Relaxed point defects in InSc3O10Ba6Se4Cu4 (Amm2)

Each is one defect in a periodic cell, named by the atoms that it adds and removes. Nearby atoms may have rearranged, and its site needn't be the most stable one. Unless it was free, the lattice is the bulk crystal's, which may come from another functional.

Cu in place of one Se atom (Ba24Cu17In4O40Sc12Se15, charge -3), loosely relaxed in r2SCAN:
112
Lattice="11.845 0 0 0 11.8451 0 5.9225 -2.9613 13.954" pbc="T T T"
Ba 2.878 -0.011 0.123
Ba 8.965 -0.009 0.123
O 11.844 -0.002 0.052
Ba 11.844 2.86 0.103
Ba 11.845 8.981 0.114
Sc 2.994 2.981 1.965
Sc 8.844 2.985 1.964
In 5.92 5.912 2.033
In 11.842 5.919 2.019
Sc 2.99 8.854 1.974
Sc 8.853 8.857 1.975
In 5.92 0.001 2.069
O 1.566 1.57 2.108
O 10.276 1.575 2.102
O 1.566 10.273 2.111
O 10.277 10.275 2.115
O 1.526 4.445 2.234
O 10.312 4.446 2.246
O 10.318 7.395 2.246
O 4.424 1.508 2.296
O 7.418 1.507 2.307
O 4.431 4.43 2.335
O 7.408 4.432 2.328
O 1.525 7.394 2.257
O 4.436 7.403 2.308
O 7.406 7.405 2.315
O 4.426 10.331 2.293
O 7.414 10.331 2.28
In 11.843 0.002 2.451
Ba 2.89 -0.005 4.049
Ba 8.953 0.012 4.046
Ba 5.919 2.959 4.025
Ba 11.837 3.008 3.973
Ba 2.957 5.916 4.026
Ba 8.886 5.92 4.026
Ba 11.847 8.842 3.984
Ba 5.924 8.878 4.016
Cu 11.84 0.006 5.163
Se 5.926 -0.008 5.555
Se 2.956 2.97 5.644
Se 8.869 2.995 5.642
Se 5.924 5.929 5.611
Se 2.977 8.855 5.614
Se 8.889 8.882 5.619
Se 11.84 5.936 5.67
Cu 10.681 -1.385 6.813
Cu 13.054 -1.362 6.776
Cu 10.641 1.408 6.761
Cu 13.007 1.417 6.799
Cu 4.501 1.478 6.986
Cu 7.384 1.466 6.996
Cu 4.447 4.447 6.991
Cu 13.295 4.412 7.034
Cu 7.397 4.458 6.989
Cu 4.441 7.412 6.986
Cu 7.418 7.415 6.993
Cu 4.465 10.357 6.983
Cu 7.371 10.359 6.985
Cu 10.398 4.385 7.052
Cu 10.383 7.48 7.061
Cu 13.302 7.491 7.064
Se 8.903 -0.016 8.286
Se 14.798 -0.007 8.28
Se 5.927 2.968 8.402
Se 8.872 5.932 8.409
Se 14.821 5.934 8.403
Se 5.928 8.877 8.396
Se 11.855 3.04 8.545
Se 11.846 8.813 8.563
Ba 11.847 -0.006 9.886
Ba 8.891 2.945 9.944
Ba 14.807 2.951 9.943
Ba 5.925 -0.025 9.995
Ba 5.92 5.936 10.015
Ba 11.847 5.917 10.004
Ba 8.871 8.889 10.009
Ba 14.821 8.889 10.005
O 10.368 1.469 11.636
O 13.327 1.47 11.635
O 7.406 -1.479 11.74
O 10.371 -1.469 11.66
O 13.321 -1.47 11.66
O 16.285 -1.478 11.738
O 7.417 1.474 11.656
O 16.275 1.474 11.654
O 7.413 4.426 11.654
O 10.356 4.432 11.698
O 13.337 4.432 11.699
O 16.278 4.428 11.659
O 7.401 7.394 11.742
O 10.358 7.384 11.718
O 13.331 7.386 11.717
O 16.287 7.396 11.741
Sc 5.922 2.952 11.945
Sc 11.847 2.95 11.914
Sc 8.896 -0.001 11.956
Sc 14.795 -0.001 11.958
Sc 8.882 5.909 11.972
Sc 14.806 5.911 11.972
Sc 11.844 8.879 11.957
Sc 5.922 8.88 12.063
O 11.845 -2.941 13.919
Ba 11.844 -0.023 13.877
O 8.982 0.071 13.928
O 14.708 0.074 13.929
O 11.845 2.927 13.887
O 5.923 2.959 13.887
Ba 8.872 2.958 13.912
Ba 14.818 2.962 13.913
O 8.949 5.838 13.941
O 14.739 5.841 13.941
Ba 11.845 5.933 13.91

Cu in place of one Se atom (Ba24Cu17In4O40Sc12Se15, charge -2, atomic moments summing to 0.5 μB), loosely relaxed in r2SCAN:
112
Lattice="11.845 0 0 0 11.8451 0 5.9225 -2.9613 13.954" pbc="T T T"
Ba 2.874 -0.003 0.096
Ba 8.97 -0.004 0.097
O 11.844 -0.007 0.057
Ba 11.845 2.869 0.101
Ba 11.844 8.969 0.107
In 5.92 -0.002 2.049
Sc 2.985 2.984 1.967
Sc 8.847 2.993 1.964
In 5.919 5.918 2.041
Sc 2.992 8.847 1.966
Sc 8.857 8.855 1.968
O 1.564 1.562 2.122
O 10.274 1.57 2.107
In 11.841 5.92 2.054
O 1.57 10.274 2.108
O 10.277 10.279 2.123
O 4.435 1.517 2.273
O 7.404 1.52 2.279
O 1.51 4.429 2.278
O 4.428 4.43 2.336
O 7.405 4.435 2.328
O 10.321 4.435 2.286
O 1.517 7.406 2.287
O 4.435 7.404 2.321
O 7.409 7.409 2.328
O 10.328 7.411 2.282
O 4.438 10.32 2.275
O 7.408 10.326 2.269
In 11.844 -0.002 2.414
Ba 2.962 -0.025 3.984
Ba 8.882 0.026 3.985
Ba 11.815 2.948 3.997
Ba 5.918 2.967 4.028
Ba 2.96 5.916 4.026
Ba 8.876 5.924 4.027
Ba 5.926 8.877 4.021
Ba 11.867 8.895 3.992
Cu 11.842 -0.011 5.138
Se 5.926 -0.004 5.576
Se 8.87 2.966 5.625
Se 11.836 5.935 5.595
Se 2.968 8.891 5.593
Se 8.94 8.953 5.635
Se 2.899 2.895 5.651
Se 5.912 5.938 5.665
Cu 13.112 -1.25 6.862
Cu 10.613 -1.236 6.931
Cu 10.588 1.24 6.851
Cu 13.087 1.207 6.913
Cu 7.373 -1.481 6.993
Cu 4.501 1.48 6.995
Cu 7.382 1.479 7.006
Cu 4.411 4.39 7.001
Cu 7.422 4.444 6.979
Cu 10.346 4.456 6.999
Cu 13.34 4.505 6.978
Cu 10.336 7.394 7.003
Cu 13.362 7.41 6.986
Cu 4.41 7.476 6.992
Cu 7.46 7.454 7.01
Cu 4.459 10.344 6.997
Se 11.847 2.971 8.34
Se 8.854 -0.004 8.38
Se 14.849 -0.016 8.376
Se 5.929 2.97 8.408
Se 8.878 5.931 8.41
Se 14.829 5.934 8.395
Se 5.934 8.886 8.41
Se 11.861 8.866 8.365
Ba 11.849 -0.007 9.944
Ba 8.893 2.95 9.944
Ba 14.801 2.947 9.943
Ba 5.923 -0.015 10.021
Ba 5.924 5.934 10.011
Ba 11.847 5.92 9.961
Ba 8.881 8.889 10.005
Ba 14.815 8.891 10.005
O 10.368 1.478 11.645
O 13.324 1.479 11.642
O 10.371 -1.473 11.665
O 13.32 -1.474 11.668
O 7.417 1.484 11.679
O 16.273 1.484 11.676
O 7.416 4.43 11.66
O 10.368 4.432 11.655
O 13.325 4.432 11.654
O 16.273 4.431 11.661
O 7.407 7.395 11.742
O 10.37 7.385 11.671
O 13.321 7.386 11.674
O 16.283 7.395 11.737
O 7.408 -1.482 11.752
O 16.283 -1.481 11.755
Sc 11.845 2.954 11.938
Sc 8.89 0.003 11.962
Sc 14.799 0.002 11.961
Sc 5.921 2.959 11.966
Sc 8.889 5.909 11.96
Sc 14.8 5.91 11.964
Sc 11.844 8.877 11.965
Sc 5.923 8.877 12.065
Ba 11.841 -0.023 13.91
O 8.967 0.078 13.934
O 14.717 0.085 13.932
O 5.921 2.968 13.914
Ba 8.865 2.955 13.908
O 11.845 2.95 13.898
Ba 14.822 2.961 13.909
O 8.961 5.833 13.932
O 14.732 5.837 13.935
Ba 11.847 5.934 13.917
O 11.843 8.883 13.91

Cu in place of one Se atom (Ba24Cu17In4O40Sc12Se15, charge -4, atomic moments summing to 0.6 μB), loosely relaxed in r2SCAN:
112
Lattice="11.845 0 0 0 11.8451 0 5.9225 -2.9613 13.954" pbc="T T T"
Ba 2.875 -0.004 0.114
Ba 8.973 -0.005 0.113
Ba 11.847 2.86 0.109
Ba 11.844 8.977 0.138
O 11.846 11.829 0.059
In 5.922 0.002 2.032
Sc 2.998 2.988 1.953
Sc 8.845 2.989 1.951
In 5.92 5.912 2.036
In 11.844 5.924 2.044
Sc 2.989 8.851 1.973
Sc 8.853 8.853 1.975
O 1.575 1.574 2.088
O 10.273 1.577 2.078
O 1.573 10.273 2.095
O 10.27 10.274 2.106
O 1.529 4.446 2.229
O 10.314 4.445 2.249
O 7.399 10.321 2.239
O 4.443 1.52 2.252
O 7.408 1.517 2.269
O 4.433 4.433 2.342
O 7.409 4.433 2.33
O 1.524 7.401 2.28
O 4.436 7.403 2.308
O 7.405 7.403 2.319
O 10.319 7.4 2.26
O 4.441 10.321 2.255
In 11.845 0.004 2.46
Ba 2.94 -0.005 4.03
Ba 8.903 0.015 4.035
Ba 5.921 2.954 4.033
Ba 11.834 2.976 4.001
Ba 2.955 5.913 4.039
Ba 8.884 5.919 4.038
Ba 5.919 8.886 4.022
Ba 11.851 8.883 4.026
Cu 11.844 0.016 5.119
Se 5.913 -0.007 5.612
Se 5.914 5.941 5.588
Se 2.994 8.842 5.625
Se 8.864 8.881 5.617
Se 2.983 2.967 5.658
Se 8.826 3.01 5.661
Se 11.842 5.93 5.657
Cu 13.131 -1.247 6.695
Cu 10.572 1.325 6.677
Cu 10.667 -1.235 6.8
Cu 13.024 1.303 6.776
Cu 4.404 -1.484 7.033
Cu 7.386 -1.484 7.011
Cu 4.443 1.439 7.05
Cu 7.421 1.429 7.041
Cu 10.406 4.369 7.022
Cu 13.282 4.368 7.006
Cu 4.471 4.459 6.996
Cu 7.369 4.514 6.977
Cu 4.445 7.401 6.983
Cu 7.399 7.41 6.994
Cu 10.385 7.517 7.015
Cu 13.296 7.492 7.052
Se 8.833 -0.038 8.443
Se 5.933 2.971 8.405
Se 8.884 5.937 8.397
Se 14.818 5.924 8.398
Se 5.916 8.867 8.413
Se 14.865 -0.02 8.465
Se 11.853 3.013 8.51
Se 11.841 8.825 8.524
Ba 11.848 -0.005 9.858
Ba 8.886 2.949 9.932
Ba 14.814 2.952 9.941
Ba 5.929 -0.023 10.031
Ba 5.924 5.933 10.015
Ba 11.847 5.919 9.981
Ba 8.869 8.879 10.003
Ba 14.821 8.877 10.002
O 10.373 1.474 11.628
O 13.327 1.474 11.632
O 10.376 -1.472 11.653
O 13.321 -1.471 11.655
O 7.42 1.488 11.696
O 16.282 1.488 11.696
O 7.417 4.43 11.653
O 10.359 4.431 11.685
O 13.336 4.433 11.689
O 16.28 4.431 11.661
O 7.404 7.389 11.747
O 10.361 7.378 11.708
O 13.33 7.378 11.706
O 16.288 7.39 11.746
O 7.41 -1.489 11.777
O 16.288 -1.488 11.774
Sc 8.901 0.001 11.937
Sc 14.799 0 11.937
Sc 11.849 2.95 11.912
Sc 11.846 8.877 11.933
Sc 5.926 2.96 11.965
Sc 8.885 5.905 11.97
Sc 14.805 5.907 11.971
Sc 5.924 8.873 12.074
O 11.847 -2.948 13.89
Ba 11.847 -0.03 13.86
O 8.996 0.084 13.916
O 14.702 0.087 13.917
O 11.846 2.929 13.887
O 5.927 2.989 13.908
Ba 8.873 2.952 13.909
Ba 14.821 2.956 13.91
O 8.948 5.823 13.939
O 14.739 5.827 13.94
Ba 11.846 5.938 13.909

Cu in place of one Ba atom (Ba23Cu17In4O40Sc12Se16, charge -1), relaxed in r2SCAN:
112
Lattice="11.845 0 0 0 11.8451 0 5.9225 -2.9613 13.954" pbc="T T T"
Ba 8.883 0.001 0.023
O 3.051 2.965 0.011
O 8.875 2.959 0.014
Ba 11.843 2.955 0.01
Ba 2.958 5.917 0.037
Ba 8.886 5.918 0.008
O 2.869 8.871 0.014
Ba 5.921 8.89 0.004
O 8.894 8.881 0.011
O 1.338 1.65 2.024
Sc 2.942 2.925 2.008
Sc 8.871 2.961 2.006
Sc 2.982 8.913 2.01
Sc 8.903 8.883 2.003
O 4.587 10.19 2.027
In 5.909 -0.012 2.077
In 11.864 0.008 2.075
In 5.919 5.911 2.083
In 11.849 5.932 2.089
O 7.363 1.537 2.302
O 10.281 1.464 2.288
O 4.452 4.347 2.293
O 7.441 4.435 2.299
O 10.353 4.399 2.298
O 1.548 4.465 2.289
O 4.376 7.375 2.292
O 7.416 7.445 2.291
O 10.33 7.411 2.306
O 1.471 7.496 2.3
O 10.41 10.306 2.3
O 7.492 10.376 2.29
O 4.272 1.351 2.439
O 1.646 10.482 2.442
Cu 2.96 -0.009 2.924
Ba 8.889 -0.004 4.031
Ba 11.87 2.921 4.016
Ba 2.96 5.923 4.033
Ba 8.884 5.927 4.032
Ba 5.899 8.907 4.018
Ba 5.875 2.912 4.059
Ba 11.891 8.932 4.067
Se 5.908 -0.018 5.572
Se 11.853 0.015 5.604
Se 2.94 2.948 5.582
Se 8.875 2.953 5.597
Se 5.91 5.915 5.593
Se 11.85 5.911 5.588
Se 2.984 8.885 5.594
Se 8.879 8.884 5.606
Cu 13.477 -1.349 6.901
Cu 4.363 1.39 6.921
Cu 4.37 -1.388 6.957
Cu 7.403 -1.419 6.975
Cu 10.35 -1.411 6.98
Cu 7.391 1.403 6.989
Cu 13.422 1.395 6.961
Cu 10.363 1.467 6.981
Cu 4.366 4.439 6.986
Cu 7.383 4.435 6.985
Cu 10.373 4.423 6.989
Cu 13.377 4.442 6.978
Cu 4.408 7.396 6.983
Cu 7.372 7.407 6.996
Cu 10.392 7.407 6.981
Cu 13.377 7.404 6.991
Se 11.862 8.9 8.346
Se 8.883 0.008 8.432
Se 5.909 2.946 8.351
Se 11.864 2.962 8.376
Se 8.885 5.92 8.364
Se 14.803 5.925 8.432
Se 5.919 8.898 8.374
Se 14.826 0.009 8.482
Ba 5.935 -0.01 10
Ba 11.845 0.007 9.967
Ba 8.881 2.96 9.984
Ba 14.805 2.966 9.988
Ba 5.92 5.911 9.968
Ba 11.838 5.927 9.987
Ba 8.883 8.884 9.955
Ba 14.804 8.881 9.981
O 7.414 -1.492 11.737
O 10.363 -1.475 11.668
O 13.333 -1.469 11.67
O 16.289 -1.487 11.721
O 7.408 1.47 11.717
O 10.368 1.484 11.686
O 13.324 1.479 11.722
O 16.283 1.477 11.692
O 7.395 4.435 11.68
O 13.327 4.444 11.687
O 16.285 4.441 11.715
O 10.354 4.451 11.706
O 7.406 7.391 11.664
O 10.352 7.408 11.729
O 13.322 7.404 11.712
O 16.278 7.385 11.668
Sc 8.899 0.008 11.981
Sc 14.808 -0.003 11.979
Sc 5.92 2.951 11.988
Sc 11.84 2.969 11.98
Sc 8.866 5.908 11.986
Sc 14.8 5.92 11.977
Sc 5.91 8.859 11.975
Sc 11.857 8.901 11.98
Ba 8.884 8.881 13.807
O 11.867 -2.852 13.927
Ba 11.863 0.02 13.934
O 5.922 2.959 13.942
O 11.842 2.97 13.936
Ba 17.75 5.895 13.932
O 17.749 8.771 13.924

Cu in place of one Sc atom (Ba24Cu17In4O40Sc11Se16, charge -2), loosely relaxed in r2SCAN:
112
Lattice="11.845 0 0 0 11.8451 0 5.9225 -2.9613 13.954" pbc="T T T"
Ba 8.882 0.152 0.12
Ba 6.071 2.964 0.114
Ba 11.694 2.96 0.115
Ba 8.878 5.768 0.111
Sc 2.962 2.965 1.98
Cu 8.877 2.961 2.027
In 5.892 5.953 2.047
In 11.869 5.95 2.047
Sc 2.961 8.885 1.974
Sc 8.885 8.887 1.982
In 5.896 -0.025 2.052
In 11.871 -0.025 2.053
O 7.37 1.451 2.205
O 10.395 1.451 2.202
O 7.367 4.477 2.196
O 10.39 4.472 2.197
O 1.524 1.502 2.285
O 4.398 1.504 2.284
O 1.521 4.423 2.284
O 4.396 4.426 2.287
O 1.514 7.44 2.304
O 4.406 7.443 2.309
O 7.421 7.45 2.285
O 10.343 7.448 2.285
O 1.517 10.331 2.304
O 4.405 10.331 2.301
O 7.422 10.322 2.287
O 10.345 10.322 2.292
Ba 8.883 0.1 3.917
Ba 6.022 2.963 3.916
Ba 11.743 2.965 3.917
Ba 8.882 5.824 3.917
Ba 2.963 0.021 4.008
Ba 2.958 5.904 4.007
Ba 5.944 8.886 4.01
Ba 11.827 8.882 4.008
Se 5.926 0.003 5.609
Se 11.846 0 5.601
Se 2.958 2.956 5.564
Se 5.925 5.919 5.605
Se 11.845 5.925 5.598
Se 2.959 8.887 5.579
Se 8.885 8.883 5.561
Se 8.886 2.957 5.735
Cu 4.42 -1.483 7.001
Cu 7.437 -1.471 6.976
Cu 10.33 -1.479 6.994
Cu 13.333 -1.475 6.983
Cu 4.443 1.502 6.986
Cu 7.372 1.463 7.044
Cu 10.409 1.459 7.006
Cu 13.328 1.501 6.993
Cu 4.441 4.398 6.986
Cu 13.321 4.414 6.974
Cu 7.375 4.458 7.006
Cu 10.402 4.467 7.009
Cu 4.435 7.414 6.984
Cu 7.438 7.4 6.979
Cu 10.328 7.395 6.98
Cu 13.334 7.414 6.989
Se 8.889 -0.005 8.403
Se 14.806 0.005 8.385
Se 5.9 2.961 8.417
Se 11.865 2.964 8.412
Se 8.884 5.931 8.405
Se 14.807 5.916 8.356
Se 5.932 8.887 8.361
Se 11.836 8.883 8.362
Ba 5.928 -0.003 10.001
Ba 11.837 -0.007 10.001
Ba 8.881 2.964 9.966
Ba 14.806 2.972 10.006
Ba 5.917 5.925 9.974
Ba 11.846 5.93 9.975
Ba 8.884 8.88 9.981
Ba 14.801 8.87 9.994
O 7.414 -1.492 11.672
O 10.347 -1.491 11.673
O 13.313 -1.497 11.658
O 16.296 -1.498 11.657
O 7.416 1.489 11.668
O 10.345 1.489 11.665
O 13.311 1.49 11.667
O 16.297 1.49 11.666
O 7.408 4.449 11.662
O 10.353 4.449 11.66
O 13.314 4.46 11.671
O 16.293 4.46 11.674
O 7.406 7.394 11.669
O 10.356 7.395 11.669
O 13.315 7.388 11.668
O 16.292 7.387 11.663
Sc 14.805 -0.005 11.925
Sc 8.879 -0.001 11.98
Sc 5.92 2.96 11.953
Sc 11.84 2.961 11.954
Sc 8.88 5.92 11.955
Sc 14.802 5.922 11.986
Sc 5.918 8.881 11.962
Sc 11.842 8.881 11.96
O 14.805 -0.005 13.837
Ba 8.88 -2.931 13.924
O 8.884 0.003 13.949
Ba 8.88 2.934 13.918
O 5.97 3.012 13.9
O 11.786 3.014 13.9
O 8.884 5.92 13.943
Ba 11.871 5.919 13.923
Ba 17.742 5.919 13.924
O 5.965 8.832 13.906
O 11.797 8.837 13.905
O 14.807 5.929 13.952

Cu in place of one Sc atom (Ba24Cu17In4O40Sc11Se16, charge -1, atomic moments summing to 1 μB), relaxed in r2SCAN:
112
Lattice="11.845 0 0 0 11.8451 0 5.9225 -2.9613 13.954" pbc="T T T"
O 2.962 2.963 0.007
O 8.885 8.889 0.009
Ba 8.881 0.134 0.079
Ba 6.053 2.962 0.075
Ba 11.712 2.963 0.078
Ba 8.882 5.785 0.074
Sc 2.961 2.964 1.985
Sc 2.962 8.885 1.974
Sc 8.884 8.887 1.988
In 5.918 -0.001 2.056
In 11.846 -0.002 2.056
Cu 8.88 2.959 2.07
In 5.917 5.927 2.052
In 11.846 5.927 2.053
O 7.44 1.521 2.212
O 10.323 1.521 2.208
O 7.44 4.403 2.203
O 10.322 4.402 2.207
O 1.497 1.507 2.29
O 4.422 1.508 2.291
O 1.497 4.418 2.291
O 4.422 4.419 2.294
O 1.505 7.431 2.289
O 4.416 7.431 2.29
O 7.426 7.423 2.29
O 10.339 7.423 2.292
O 1.505 10.34 2.285
O 4.415 10.341 2.287
O 7.427 10.348 2.294
O 10.338 10.348 2.299
Ba 2.959 0.005 4.003
Ba 8.882 0.073 3.966
Ba 5.992 2.963 3.963
Ba 11.773 2.962 3.963
Ba 2.959 5.921 4.004
Ba 8.881 5.853 3.96
Ba 5.926 8.885 4.005
Ba 11.841 8.885 4.005
Se 5.92 0.002 5.584
Se 11.842 -0.001 5.579
Se 2.957 2.959 5.559
Se 5.92 5.922 5.58
Se 11.842 5.924 5.578
Se 2.96 8.886 5.57
Se 8.883 8.883 5.558
Se 8.882 2.966 5.69
Cu 4.425 -1.485 6.999
Cu 7.426 -1.465 6.975
Cu 10.333 -1.479 6.993
Cu 13.335 -1.474 6.981
Cu 4.443 1.506 6.984
Cu 7.376 1.456 7.015
Cu 10.395 1.456 6.991
Cu 13.326 1.498 6.994
Cu 4.445 4.402 6.986
Cu 13.315 4.416 6.973
Cu 7.368 4.473 6.998
Cu 10.395 4.467 7.004
Cu 4.433 7.417 6.984
Cu 7.429 7.398 6.981
Cu 10.33 7.397 6.979
Cu 13.341 7.412 6.987
Se 14.808 5.916 8.349
Se 8.887 -0.004 8.389
Se 14.807 0.004 8.37
Se 5.915 2.962 8.398
Se 11.855 2.961 8.393
Se 8.884 5.927 8.394
Se 5.932 8.884 8.355
Se 11.843 8.879 8.352
Ba 5.93 -0.006 9.995
Ba 11.836 -0.004 9.995
Ba 8.884 2.958 9.971
Ba 14.803 2.972 9.998
Ba 5.913 5.928 9.98
Ba 11.851 5.924 9.979
Ba 8.882 8.887 9.983
Ba 14.806 8.871 9.991
O 7.414 -1.49 11.681
O 10.351 -1.489 11.68
O 13.316 -1.493 11.654
O 16.295 -1.493 11.657
O 7.415 1.487 11.676
O 10.349 1.486 11.675
O 13.315 1.487 11.666
O 16.295 1.487 11.661
O 7.406 4.446 11.677
O 10.357 4.446 11.678
O 13.317 4.456 11.681
O 16.291 4.456 11.68
O 7.405 7.397 11.685
O 10.36 7.398 11.682
O 13.318 7.39 11.674
O 16.291 7.389 11.673
Sc 14.806 -0.004 11.934
Sc 8.881 -0.001 11.983
Sc 5.916 2.956 11.961
Sc 11.845 2.956 11.96
Sc 8.881 5.92 11.96
Sc 14.804 5.922 11.988
Sc 5.915 8.885 11.967
Sc 11.848 8.886 11.966
Ba 8.882 -2.944 13.916
O 14.806 -0.005 13.856
Ba 8.881 2.945 13.911
O 5.939 2.98 13.915
O 11.822 2.98 13.914
Ba 5.908 5.919 13.916
O 8.884 5.92 13.945
Ba 11.859 5.92 13.916
O 5.933 8.866 13.918
O 11.831 8.869 13.918

Cu in place of one In atom (Ba24Cu17In3O40Sc12Se16, charge -2), loosely relaxed in r2SCAN:
112
Lattice="11.845 0 0 0 11.8451 0 5.9225 -2.9613 13.954" pbc="T T T"
Ba 2.94 5.922 0
Ba 8.905 5.917 0.001
Ba 5.921 8.907 0.001
Ba 2.822 0.001 0.125
Ba 9.026 -0.001 0.124
Ba 11.847 2.815 0.125
Ba 11.844 9.026 0.124
Cu 11.841 -0.009 1.995
Sc 2.978 2.977 1.981
Sc 8.874 2.975 1.983
Sc 2.975 8.874 1.985
Sc 8.867 8.867 1.984
In 5.922 0.003 2.075
In 5.921 5.923 2.073
In 11.846 5.924 2.079
O 1.564 1.563 2.202
O 10.288 1.559 2.206
O 1.559 10.285 2.212
O 10.278 10.277 2.211
O 4.435 1.518 2.296
O 7.417 1.514 2.297
O 1.516 4.435 2.29
O 4.43 4.433 2.327
O 7.416 4.429 2.319
O 10.333 4.432 2.296
O 1.512 7.419 2.3
O 4.429 7.418 2.318
O 7.412 7.413 2.324
O 10.332 7.415 2.302
O 4.43 10.336 2.294
O 7.412 10.333 2.291
Ba 2.834 0 3.903
Ba 9.013 -0.001 3.905
Ba 11.846 2.834 3.902
Ba 11.845 9.014 3.915
Ba 5.924 2.949 4.017
Ba 2.948 5.927 4.016
Ba 8.899 5.923 4.016
Ba 5.92 8.901 4.011
Se 5.915 0 5.571
Se 2.954 2.961 5.592
Se 8.886 2.965 5.598
Se 5.922 5.926 5.605
Se 11.849 5.925 5.562
Se 2.957 8.889 5.604
Se 8.887 8.891 5.602
Se 11.844 -0.002 5.776
Cu 4.437 -1.457 6.995
Cu 7.412 -1.443 6.98
Cu 7.422 1.435 6.985
Cu 4.414 1.462 6.978
Cu 10.304 1.518 7.017
Cu 13.393 1.499 7.036
Cu 4.429 4.438 6.998
Cu 7.401 4.448 6.988
Cu 10.406 4.436 6.979
Cu 13.287 4.428 6.979
Cu 4.443 7.418 6.987
Cu 7.402 7.417 7.002
Cu 10.394 7.422 6.975
Cu 13.29 7.41 6.998
Cu 13.384 10.332 7.034
Cu 10.315 10.324 7.059
Se 8.861 -0.001 8.436
Se 14.837 -0.004 8.439
Se 5.924 2.952 8.359
Se 11.849 2.969 8.414
Se 8.899 5.926 8.366
Se 14.795 5.924 8.368
Se 5.926 8.89 8.389
Se 11.846 8.871 8.423
Ba 5.928 0.014 10.019
Ba 11.844 -0.004 9.983
Ba 8.876 2.965 9.991
Ba 14.814 2.969 9.993
Ba 5.919 5.909 10.004
Ba 11.846 5.92 9.993
Ba 8.892 8.881 10.016
Ba 14.799 8.874 10.018
O 7.417 -1.469 11.695
O 10.373 -1.469 11.683
O 13.319 -1.47 11.683
O 16.277 -1.47 11.691
O 7.415 1.493 11.694
O 10.367 1.484 11.673
O 13.325 1.483 11.68
O 16.276 1.492 11.69
O 7.414 4.435 11.676
O 10.363 4.441 11.688
O 13.324 4.439 11.686
O 16.275 4.434 11.677
O 7.415 7.388 11.675
O 10.371 7.387 11.688
O 13.317 7.386 11.692
O 16.274 7.386 11.679
Sc 5.923 8.878 11.944
Sc 8.889 0.003 11.97
Sc 14.803 0 11.972
Sc 5.921 2.964 12.002
Sc 11.843 2.957 11.975
Sc 8.881 5.919 11.979
Sc 14.804 5.917 11.977
Sc 11.844 8.883 11.994
O 11.844 -2.956 13.936
O 8.935 0.044 13.943
Ba 11.848 -0.024 13.946
O 14.765 0.038 13.946
O 5.922 2.977 13.94
O 11.843 2.957 13.929
O 8.917 5.885 13.948
O 14.77 5.876 13.947
O 5.923 8.877 13.856

Cu in place of one In atom (Ba24Cu17In3O40Sc12Se16, charge -1, atomic moments summing to 1 μB), relaxed in r2SCAN:
112
Lattice="11.845 0 0 0 11.8451 0 5.9225 -2.9613 13.954" pbc="T T T"
O 2.972 2.968 0.006
O 8.876 2.967 0.005
O 2.964 8.874 0.01
O 8.884 8.875 0.008
Ba 2.84 -0.001 0.075
Ba 9.007 0.002 0.073
Ba 11.845 2.831 0.072
Ba 11.847 9.009 0.075
Sc 2.948 2.949 1.989
Sc 8.899 2.95 1.988
Sc 2.948 8.897 1.993
Sc 8.9 8.899 1.99
In 5.922 0.002 2.078
Cu 11.843 -0.003 2.076
In 5.923 5.924 2.065
In 11.845 5.924 2.081
O 1.464 1.464 2.205
O 10.38 1.464 2.204
O 1.464 10.38 2.209
O 10.38 10.381 2.209
O 4.406 1.504 2.31
O 7.439 1.504 2.31
O 1.502 4.408 2.306
O 4.412 4.414 2.286
O 7.433 4.414 2.285
O 10.342 4.409 2.309
O 1.502 7.44 2.316
O 4.414 7.433 2.286
O 7.433 7.435 2.283
O 10.344 7.442 2.314
O 4.406 10.344 2.31
O 7.439 10.345 2.306
Ba 2.865 0.001 3.968
Ba 8.978 0 3.967
Ba 11.844 2.867 3.965
Ba 5.921 2.955 4.011
Ba 2.954 5.923 4.012
Ba 8.89 5.926 4.011
Ba 5.924 8.892 4.01
Ba 11.844 8.981 3.974
Se 5.915 0.002 5.572
Se 2.953 2.966 5.58
Se 8.885 2.964 5.582
Se 5.919 5.925 5.571
Se 11.843 5.927 5.563
Se 2.957 8.884 5.587
Se 8.882 8.889 5.589
Se 11.846 0.004 5.747
Cu 4.433 -1.462 6.998
Cu 7.413 -1.449 6.984
Cu 7.427 1.444 6.986
Cu 4.413 1.468 6.98
Cu 10.308 1.526 7.022
Cu 13.384 1.516 7.035
Cu 4.447 4.442 6.988
Cu 10.392 4.43 6.981
Cu 13.288 4.436 6.981
Cu 7.396 4.453 6.986
Cu 4.446 7.413 6.986
Cu 7.391 7.401 6.997
Cu 10.384 7.43 6.981
Cu 13.298 7.41 7
Cu 13.378 10.331 7.026
Cu 10.318 10.324 7.052
Se 8.87 0 8.423
Se 14.827 0.001 8.42
Se 5.927 2.955 8.35
Se 11.847 2.974 8.41
Se 8.893 5.923 8.357
Se 14.804 5.918 8.359
Se 5.927 8.886 8.373
Se 11.851 8.874 8.41
Ba 5.926 0.011 10.006
Ba 11.844 -0.004 9.983
Ba 8.876 2.963 9.995
Ba 14.815 2.968 9.995
Ba 5.922 5.908 9.997
Ba 11.848 5.924 9.996
Ba 8.893 8.879 10.005
Ba 14.801 8.875 10.005
O 7.415 -1.473 11.683
O 10.371 -1.472 11.69
O 13.32 -1.472 11.688
O 16.277 -1.472 11.681
O 7.413 1.487 11.698
O 10.364 1.478 11.695
O 13.327 1.478 11.697
O 16.278 1.487 11.693
O 7.413 4.435 11.683
O 10.362 4.442 11.702
O 13.329 4.441 11.703
O 16.278 4.436 11.685
O 7.416 7.388 11.672
O 10.369 7.388 11.694
O 13.323 7.389 11.696
O 16.277 7.387 11.671
Sc 5.923 8.878 11.945
Sc 8.882 -0.004 11.974
Sc 14.808 -0.004 11.974
Sc 5.922 2.961 12.004
Sc 11.844 2.958 11.977
Sc 8.879 5.921 11.981
Sc 14.81 5.922 11.979
Sc 11.844 8.882 11.997
O 11.845 -2.958 13.944
Ba 11.846 -0.014 13.943
O 5.923 2.972 13.948
Ba 8.874 2.957 13.949
O 11.845 2.959 13.929
Ba 14.817 2.958 13.947
Ba 11.845 5.934 13.947
O 5.924 8.878 13.862
